Relaxed point defects in Ta5C4Sn2 (P-3m1)

Each is one defect in a periodic cell, named by the atoms that it adds and removes. Nearby atoms may have rearranged, and its site needn't be the most stable one. Unless it was free, the lattice is the bulk crystal's, which may come from another functional.

One Sn vacancy (C36Sn17Ta45), relaxed in r2SCAN:
98
Lattice="-9.4638 0 0 4.7319 -8.1959 0 0 0 18.8575" pbc="T T T"
Ta -1.588 -8.19 -0.001
Ta 1.588 -8.19 -0.001
Ta -4.732 -2.744 -0.001
C -3.151 -7.287 1.293
C 0 -7.289 1.289
C 3.151 -7.287 1.293
C -1.574 -4.551 1.294
C 1.574 -4.551 1.294
C -4.732 -4.55 1.293
C -6.306 -1.819 1.289
C -3.158 -1.819 1.289
C 0 -1.825 1.294
Ta -4.732 -6.375 2.587
Ta -1.576 -6.374 2.604
Ta 1.576 -6.374 2.604
Ta -6.31 -3.641 2.604
Ta -3.153 -3.641 2.604
Ta 0 -3.643 2.6
Ta -7.886 -0.912 2.604
Ta -4.732 -0.911 2.601
Ta -1.578 -0.912 2.604
C -1.589 -8.189 3.912
C 1.589 -8.189 3.912
C -3.151 -5.462 3.898
C 0 -5.461 3.905
C 3.151 -5.462 3.898
C -4.732 -2.746 3.912
C -1.575 -2.733 3.905
C 1.575 -2.733 3.905
C 0 -0.004 3.898
Ta -3.155 -7.285 5.061
Ta 0 -7.283 5.073
Ta 3.155 -7.285 5.061
Ta -4.732 -4.554 5.061
Ta -1.584 -4.557 5.071
Ta 1.584 -4.557 5.071
Ta -6.311 -1.822 5.073
Ta -3.153 -1.822 5.073
Ta 0 -1.813 5.071
Sn -1.675 -6.379 7.568
Sn 1.675 -6.379 7.568
Sn -6.256 -3.725 7.568
Sn -3.208 -3.725 7.568
Sn 0 -3.643 7.644
Sn -4.732 -0.911 7.595
Sn -7.931 -0.823 7.568
Sn -1.532 -0.823 7.568
Sn 0 -7.285 11.25
Sn -6.309 -1.821 11.25
Sn -3.154 -1.821 11.25
Sn -3.157 -7.284 11.258
Sn 3.157 -7.284 11.258
Sn -4.732 -4.556 11.258
Sn -1.575 -4.552 11.258
Sn 1.575 -4.552 11.258
Sn 0 -1.824 11.258
Ta -4.732 -6.375 13.794
Ta -1.578 -6.375 13.784
Ta 1.578 -6.375 13.784
Ta -6.308 -3.643 13.784
Ta -3.155 -3.643 13.784
Ta 0 -3.643 13.788
Ta -7.886 -0.91 13.784
Ta -4.732 -0.911 13.785
Ta -1.578 -0.91 13.784
C 0 -5.464 14.95
C -1.577 -2.732 14.95
C 1.577 -2.732 14.95
C -3.154 -5.463 14.952
C 3.154 -5.463 14.952
C -4.732 -2.731 14.951
C -6.309 0 14.951
C -3.155 0 14.951
C 0 -0.001 14.952
Ta 0 -7.283 16.249
Ta -6.311 -1.822 16.249
Ta -3.153 -1.822 16.249
Ta -3.154 -7.286 16.254
Ta 3.154 -7.286 16.254
Ta -4.732 -4.552 16.254
Ta -1.58 -4.555 16.253
Ta 1.58 -4.555 16.253
Ta 0 -1.819 16.253
C -4.732 -6.375 17.564
C -1.577 -6.376 17.561
C 1.577 -6.376 17.561
C -6.308 -3.641 17.561
C -3.156 -3.641 17.561
C 0 -3.643 17.565
C -7.885 -0.91 17.561
C -4.732 -0.911 17.57
C -1.579 -0.91 17.561
Ta -3.154 -5.463 18.854
Ta 0 -5.465 18.855
Ta 3.154 -5.463 18.854
Ta -7.885 -2.731 18.855
Ta -1.578 -2.731 18.855
Ta 0 -0.001 18.854
